Relaxed structures: P-6m2 WC(10-10) on Pm-3m PbTiO3(100)

9 cells of WC(10-10) on 5 of PbTiO3(100), with [1-210] along [012]; the film is strained by +3.4% and +0.8% in the plane and −1.3% along its normal. The learned potential PET-MAD placed the film on the substrate, for up to three pairs of terminations. DFT then relaxed up to 6 Å on each side of the interface, with the rest of the substrate held and the rest of the film rigid, and the same atoms of each slab alone.

The interface (45 C, 75 O, 25 Pb, 25 Ti and 45 W atoms), relaxed in r2SCAN+rVV10:
215
Lattice="3.9296 7.8592 0 -7.8592 3.9296 0 0 0 44.8" pbc="T T F"
O -2.101 1.958 7.189
Pb -7.421 3.977 7.204
Pb -3.491 3.977 7.204
Pb 0.438 3.977 7.204
O -6.03 5.888 7.189
O -2.101 5.888 7.189
O 1.829 5.888 7.189
Pb -3.491 7.907 7.204
Pb 0.438 7.907 7.204
O -2.101 9.817 7.189
O -0.039 1.934 9.111
Ti -1.837 1.986 9.063
O -6.017 3.921 9.072
O -2.087 3.921 9.072
O 1.842 3.921 9.072
Ti -5.766 5.916 9.063
O -3.969 5.864 9.111
Ti -1.837 5.916 9.063
O -0.039 5.864 9.111
Ti 2.093 5.916 9.063
O -2.087 7.851 9.072
O 1.842 7.851 9.072
O -3.969 9.793 9.111
Ti -1.837 9.846 9.063
O -0.039 9.793 9.111
O -2.051 1.951 11.086
Pb -7.649 3.962 11.118
Pb -3.72 3.962 11.118
Pb 0.21 3.962 11.118
O -5.981 5.88 11.086
O -2.051 5.88 11.086
O 1.879 5.88 11.086
Pb -3.72 7.891 11.118
Pb 0.21 7.891 11.118
O -2.051 9.81 11.086
O -3.93 1.965 13.046
Ti -1.965 1.965 13.046
O 0 1.965 13.046
O -5.894 3.93 13.046
O -1.965 3.93 13.046
O 1.965 3.93 13.046
Ti -5.894 5.894 13.046
O -3.93 5.894 13.046
Ti -1.965 5.894 13.046
O 0 5.894 13.046
Ti 1.965 5.894 13.046
O -1.965 7.859 13.046
O 1.965 7.859 13.046
O -3.93 9.824 13.046
Ti -1.965 9.824 13.046
Pb 0 0 15.011
O -1.965 1.965 15.011
Pb -3.93 3.93 15.011
Pb 0 3.93 15.011
O -5.894 5.894 15.011
O -1.965 5.894 15.011
O 1.965 5.894 15.011
Pb -3.93 7.859 15.011
Pb 0 7.859 15.011
O -1.965 9.824 15.011
O -3.93 1.965 16.976
Ti -1.965 1.965 16.976
O 0 1.965 16.976
O -5.894 3.93 16.976
O -1.965 3.93 16.976
O 1.965 3.93 16.976
Ti -5.894 5.894 16.976
O -3.93 5.894 16.976
Ti -1.965 5.894 16.976
O 0 5.894 16.976
Ti 1.965 5.894 16.976
O -1.965 7.859 16.976
O 1.965 7.859 16.976
O -3.93 9.824 16.976
Ti -1.965 9.824 16.976
Pb 0 0 18.941
O -1.965 1.965 18.941
Pb -3.93 3.93 18.941
Pb 0 3.93 18.941
O -5.894 5.894 18.941
O -1.965 5.894 18.941
O 1.965 5.894 18.941
Pb -3.93 7.859 18.941
Pb 0 7.859 18.941
O -1.965 9.824 18.941
O -1.951 3.962 20.822
Ti -1.986 1.914 20.899
O -3.917 2.025 20.927
O 0.014 2.025 20.901
O -5.878 3.96 20.878
O 1.99 3.982 20.913
Ti -5.916 5.822 20.894
Ti -2.026 5.814 20.913
Ti 1.941 5.837 20.877
O -3.92 5.941 20.861
O -1.926 7.878 20.926
O 2.006 7.913 20.919
Ti -2.009 9.748 20.904
O -3.908 9.893 20.854
O 0.039 5.961 20.959
O -5.875 5.911 22.834
Pb -0.127 7.722 22.83
Pb -3.896 11.665 22.822
O -1.931 2.185 22.897
Pb -3.938 3.772 22.855
Pb -0.005 3.765 22.884
O -2.051 5.813 22.88
O 2.167 6.014 22.913
O -2.007 9.903 22.874
Pb -4.058 7.698 22.964
O 0.049 2.114 24.649
O -2.01 7.907 24.56
O 1.976 4.028 24.697
Ti 1.753 5.819 24.73
O -0.026 6.034 24.666
Ti -1.818 1.827 24.836
O -3.797 1.93 24.805
O -5.91 3.845 24.753
Ti -5.941 5.664 24.814
O -4.042 5.896 24.787
Ti -1.72 9.681 24.838
Ti -2.139 5.887 24.862
O 2.219 7.901 24.874
O -1.945 4.149 25.363
O -3.778 9.842 25.591
C -3.914 10.238 26.91
C -2.53 6.377 27.013
C -1.343 2.305 27.062
C -6.503 5.121 27.059
C -1.351 9.049 27.091
C -3.961 3.74 27.23
C 0.09 5.044 27.227
C -5.217 7.668 27.223
C 1.314 7.617 27.287
W -1.954 4.362 27.612
W -0.643 0.465 27.721
W 0.676 3.044 27.747
W -4.559 5.708 27.74
W -3.252 8.315 27.75
W -3.282 1.776 27.765
W -5.861 3.086 27.759
W 1.952 5.685 27.809
W -0.66 7.006 27.756
C -1.956 1.121 29.437
C -4.572 2.427 29.45
C -7.201 3.739 29.404
C -0.656 3.728 29.394
C -3.242 5.046 29.404
C -5.877 6.358 29.437
C -1.954 7.66 29.418
C -4.55 8.971 29.447
C 0.652 6.361 29.484
W 0.011 1.77 30.236
W -2.601 3.084 30.235
W -5.224 4.399 30.244
W -1.301 5.699 30.235
W -3.911 7.008 30.247
W -2.607 9.633 30.248
W 1.323 4.394 30.257
W 2.636 7.015 30.255
W 0.008 8.326 30.255
C -1.296 2.427 31.915
C -3.915 3.737 31.915
C -6.535 5.047 31.915
C 0.014 5.047 31.915
C -2.606 6.356 31.915
C -5.225 7.666 31.915
C 1.324 7.666 31.915
C -1.296 8.976 31.915
C -3.915 10.286 31.915
W -0.643 0.462 32.739
W -3.263 1.772 32.739
W -5.883 3.082 32.739
W 0.667 3.082 32.739
W -1.953 4.391 32.739
W -4.573 5.701 32.739
W 1.976 5.701 32.739
W -0.643 7.011 32.739
W -3.263 8.321 32.739
C -1.955 1.118 34.394
C -4.575 2.428 34.394
C -7.195 3.737 34.394
C -0.645 3.737 34.394
C -3.265 5.047 34.394
C -5.885 6.357 34.394
C 0.664 6.357 34.394
C -1.955 7.667 34.394
C -4.575 8.977 34.394
W 0.012 1.773 35.239
W -2.608 3.083 35.239
W -5.227 4.393 35.239
W 1.322 4.393 35.239
W -1.298 5.703 35.239
W -3.917 7.013 35.239
W 2.632 7.013 35.239
W 0.012 8.323 35.239
W -2.608 9.632 35.239
C -1.298 2.428 36.942
C -3.918 3.738 36.942
C -6.538 5.048 36.942
C 0.012 5.048 36.942
C -2.608 6.357 36.942
C -5.228 7.667 36.942
C 1.322 7.667 36.942
C -1.298 8.977 36.942
C -3.918 10.287 36.942
W -0.643 0.462 37.625
W -3.262 1.772 37.625
W -5.882 3.082 37.625
W 0.667 3.082 37.625
W -1.952 4.391 37.625
W -4.572 5.701 37.625
W 1.977 5.701 37.625
W -0.643 7.011 37.625
W -3.262 8.321 37.625

The strained slab of P-6m2 WC(10-10) alone (45 C and 45 W atoms), relaxed in r2SCAN+rVV10:
90
Lattice="3.9296 7.8592 0 -7.8592 3.9296 0 0 0 24" pbc="T T F"
C -1.229 2.442 6.772
C -3.849 3.752 6.773
C -6.468 5.062 6.772
C 0.081 5.062 6.772
C -2.539 6.372 6.773
C -5.159 7.681 6.772
C 1.391 7.682 6.773
C -1.229 8.992 6.772
C -3.849 10.301 6.772
W -0.575 0.477 7.346
W -3.194 1.787 7.346
W -5.814 3.097 7.346
W 0.736 3.097 7.346
W -1.884 4.407 7.346
W -4.504 5.717 7.346
W 2.045 5.717 7.346
W -0.575 7.027 7.346
W -3.194 8.336 7.346
C -1.884 1.132 9.049
C -4.504 2.442 9.049
C -7.124 3.752 9.049
C -0.574 3.752 9.049
C -3.194 5.061 9.049
C -5.814 6.371 9.049
C 0.736 6.371 9.049
C -1.884 7.681 9.049
C -4.504 8.991 9.049
W 0.081 1.787 9.855
W -2.539 3.097 9.855
W -5.159 4.407 9.855
W 1.39 4.407 9.855
W -1.229 5.717 9.856
W -3.849 7.027 9.856
W 2.7 7.027 9.856
W 0.081 8.336 9.855
W -2.539 9.646 9.856
C -1.229 2.442 11.526
C -3.848 3.752 11.526
C -6.468 5.062 11.526
C 0.081 5.062 11.526
C -2.538 6.372 11.526
C -5.158 7.681 11.526
C 1.391 7.681 11.526
C -1.228 8.991 11.526
C -3.848 10.301 11.526
W -0.576 0.477 12.35
W -3.196 1.787 12.35
W -5.815 3.097 12.35
W 0.734 3.097 12.35
W -1.886 4.407 12.35
W -4.506 5.716 12.35
W 2.044 5.716 12.35
W -0.576 7.026 12.35
W -3.196 8.336 12.35
C -1.888 1.133 14.005
C -4.508 2.443 14.005
C -7.127 3.753 14.005
C -0.578 3.753 14.005
C -3.198 5.062 14.005
C -5.818 6.372 14.005
C 0.732 6.372 14.005
C -1.888 7.682 14.005
C -4.508 8.992 14.005
W 0.079 1.788 14.85
W -2.54 3.098 14.85
W -5.16 4.408 14.85
W 1.389 4.408 14.85
W -1.23 5.718 14.85
W -3.85 7.028 14.85
W 2.699 7.028 14.85
W 0.079 8.338 14.85
W -2.54 9.648 14.85
C -1.231 2.443 16.553
C -3.851 3.753 16.553
C -6.47 5.063 16.553
C 0.079 5.063 16.553
C -2.541 6.373 16.553
C -5.16 7.683 16.553
C 1.389 7.683 16.553
C -1.231 8.992 16.553
C -3.851 10.302 16.553
W -0.575 0.477 17.236
W -3.195 1.787 17.236
W -5.815 3.097 17.236
W 0.734 3.097 17.236
W -1.885 4.407 17.236
W -4.505 5.716 17.236
W 2.044 5.716 17.236
W -0.575 7.026 17.236
W -3.195 8.336 17.236

The interface (45 C, 75 O, 25 Pb, 25 Ti and 45 W atoms), relaxed in r2SCAN+rVV10:
215
Lattice="3.9296 7.8592 0 -7.8592 3.9296 0 0 0 44.8" pbc="T T F"
O -3.872 2.022 6.92
O 0.057 2.022 6.92
O -5.832 3.98 6.925
O -1.902 3.98 6.925
O -3.872 5.951 6.92
O 0.057 5.951 6.92
O -5.832 7.91 6.925
O -1.902 7.91 6.925
O 2.028 7.91 6.925
O -3.872 9.881 6.92
Ti -2.044 1.895 7.065
Ti -5.974 5.824 7.065
Ti -2.044 5.824 7.065
Ti 1.885 5.824 7.065
Ti -2.044 9.754 7.065
Pb -4.052 3.829 8.756
Pb -0.123 3.828 8.756
Pb -4.052 7.758 8.756
Pb -0.123 7.758 8.756
Pb 3.807 7.758 8.756
O -1.912 2.011 8.889
O -5.841 5.941 8.889
O -1.912 5.941 8.889
O 2.018 5.941 8.889
O -1.912 9.871 8.889
Ti -2.035 1.903 10.909
O -3.887 2.012 10.887
O 0.042 2.012 10.887
O -5.838 3.965 10.889
O -1.908 3.965 10.889
Ti -5.965 5.833 10.909
Ti -2.035 5.833 10.909
Ti 1.895 5.833 10.909
O -3.887 5.941 10.887
O 0.043 5.941 10.887
O -5.838 7.894 10.889
O -1.908 7.894 10.889
O 2.021 7.894 10.889
Ti -2.035 9.762 10.909
O -3.887 9.871 10.887
Pb 0 0 12.83
O -1.965 1.965 12.83
Pb -3.93 3.93 12.83
Pb 0 3.93 12.83
O -5.894 5.894 12.83
O -1.965 5.894 12.83
O 1.965 5.894 12.83
Pb -3.93 7.859 12.83
Pb 0 7.859 12.83
O -1.965 9.824 12.83
O -3.93 1.965 14.795
Ti -1.965 1.965 14.795
O 0 1.965 14.795
O -5.894 3.93 14.795
O -1.965 3.93 14.795
O 1.965 3.93 14.795
Ti -5.894 5.894 14.795
O -3.93 5.894 14.795
Ti -1.965 5.894 14.795
O 0 5.894 14.795
Ti 1.965 5.894 14.795
O -1.965 7.859 14.795
O 1.965 7.859 14.795
O -3.93 9.824 14.795
Ti -1.965 9.824 14.795
Pb 0 0 16.759
O -1.965 1.965 16.759
Pb -3.93 3.93 16.759
Pb 0 3.93 16.759
O -5.894 5.894 16.759
O -1.965 5.894 16.759
O 1.965 5.894 16.759
Pb -3.93 7.859 16.759
Pb 0 7.859 16.759
O -1.965 9.824 16.759
O -3.93 1.965 18.724
Ti -1.965 1.965 18.724
O 0 1.965 18.724
O -5.894 3.93 18.724
O -1.965 3.93 18.724
O 1.965 3.93 18.724
Ti -5.894 5.894 18.724
O -3.93 5.894 18.724
Ti -1.965 5.894 18.724
O 0 5.894 18.724
Ti 1.965 5.894 18.724
O -1.965 7.859 18.724
O 1.965 7.859 18.724
O -3.93 9.824 18.724
Ti -1.965 9.824 18.724
Pb -3.866 7.99 20.637
O -2.074 1.981 20.697
Pb -3.872 3.797 20.671
Pb 0.212 3.859 20.71
O -5.937 5.899 20.678
O -1.976 5.903 20.718
O 1.875 5.863 20.682
Pb 0.221 7.893 20.685
O -2.004 9.825 20.681
Pb -7.639 4.008 20.784
Ti -1.915 5.917 22.503
O -3.974 2.031 22.622
O -0.057 1.969 22.616
O 1.865 3.914 22.582
O -5.98 3.968 22.641
O -3.952 9.745 22.596
Ti -1.861 1.994 22.732
Ti -5.706 5.913 22.75
Ti 2.076 5.908 22.677
O 1.861 7.827 22.671
Ti -1.859 9.787 22.725
O -3.874 5.927 22.838
O -1.981 7.835 22.831
O -2.035 3.98 22.864
O -0.084 5.87 22.862
O -2.173 1.863 24.586
Pb 0.318 3.979 24.582
O 2.02 5.715 24.576
O -6.071 5.988 24.572
O -2.083 9.982 24.585
Pb -3.706 3.646 24.726
Pb 0.466 7.738 24.732
Pb -3.766 8.261 24.743
Pb -7.403 4.1 24.796
O -2.242 5.667 25.899
C -2.305 5.736 27.201
C -3.608 3.131 27.443
C -6.244 4.419 27.428
C 1.598 7.073 27.447
C -3.641 9.656 27.449
C -0.986 1.81 27.509
C 0.3 4.436 27.49
C -4.91 7.036 27.526
C -1.013 8.355 27.479
W 0.97 2.464 28.094
W -1.646 3.739 28.081
W -4.311 5.07 28.08
W 2.265 5.089 28.094
W -0.319 6.409 28.078
W -2.974 7.745 28.08
W 3.574 7.698 28.074
W 0.958 9.025 28.096
W -1.661 10.323 28.072
C -0.345 3.118 29.779
C -2.965 4.436 29.751
C -5.595 5.737 29.773
C 0.966 5.744 29.774
C -1.664 7.043 29.751
C -4.288 8.368 29.778
C 2.27 8.36 29.777
C -0.351 9.675 29.769
C -2.969 10.978 29.769
W 0.304 1.151 30.59
W -2.314 2.47 30.586
W -4.934 3.777 30.583
W 1.614 3.777 30.594
W -1.005 5.087 30.58
W -3.625 6.394 30.581
W 2.927 6.401 30.59
W 0.303 7.705 30.585
W -2.317 9.015 30.583
C -1.004 1.813 32.257
C -3.623 3.122 32.257
C -6.243 4.432 32.257
C 0.306 4.432 32.257
C -2.314 5.742 32.257
C -4.933 7.052 32.257
C 1.616 7.052 32.257
C -1.004 8.362 32.257
C -3.623 9.672 32.257
W 0.959 2.467 33.081
W -1.661 3.777 33.081
W -4.281 5.087 33.081
W 2.269 5.087 33.081
W -0.351 6.397 33.081
W -2.971 7.707 33.081
W 3.578 7.707 33.081
W 0.959 9.017 33.081
W -1.661 10.326 33.081
C -0.353 3.123 34.736
C -2.973 4.433 34.736
C -5.593 5.743 34.736
C 0.956 5.743 34.736
C -1.663 7.053 34.736
C -4.283 8.363 34.736
C 2.266 8.363 34.736
C -0.353 9.672 34.736
C -2.973 10.982 34.736
W 0.304 1.159 35.581
W -2.316 2.469 35.581
W -4.935 3.779 35.581
W 1.614 3.779 35.581
W -1.006 5.088 35.581
W -3.625 6.398 35.581
W 2.924 6.398 35.581
W 0.304 7.708 35.581
W -2.316 9.018 35.581
C -1.006 1.814 37.284
C -3.626 3.123 37.284
C -6.246 4.433 37.284
C 0.304 4.433 37.284
C -2.316 5.743 37.284
C -4.936 7.053 37.284
C 1.614 7.053 37.284
C -1.006 8.363 37.284
C -3.626 9.673 37.284
W 0.959 2.467 37.967
W -1.661 3.777 37.967
W -4.28 5.087 37.967
W 2.269 5.087 37.967
W -0.351 6.397 37.967
W -2.97 7.707 37.967
W 3.579 7.707 37.967
W 0.959 9.017 37.967
W -1.661 10.326 37.967
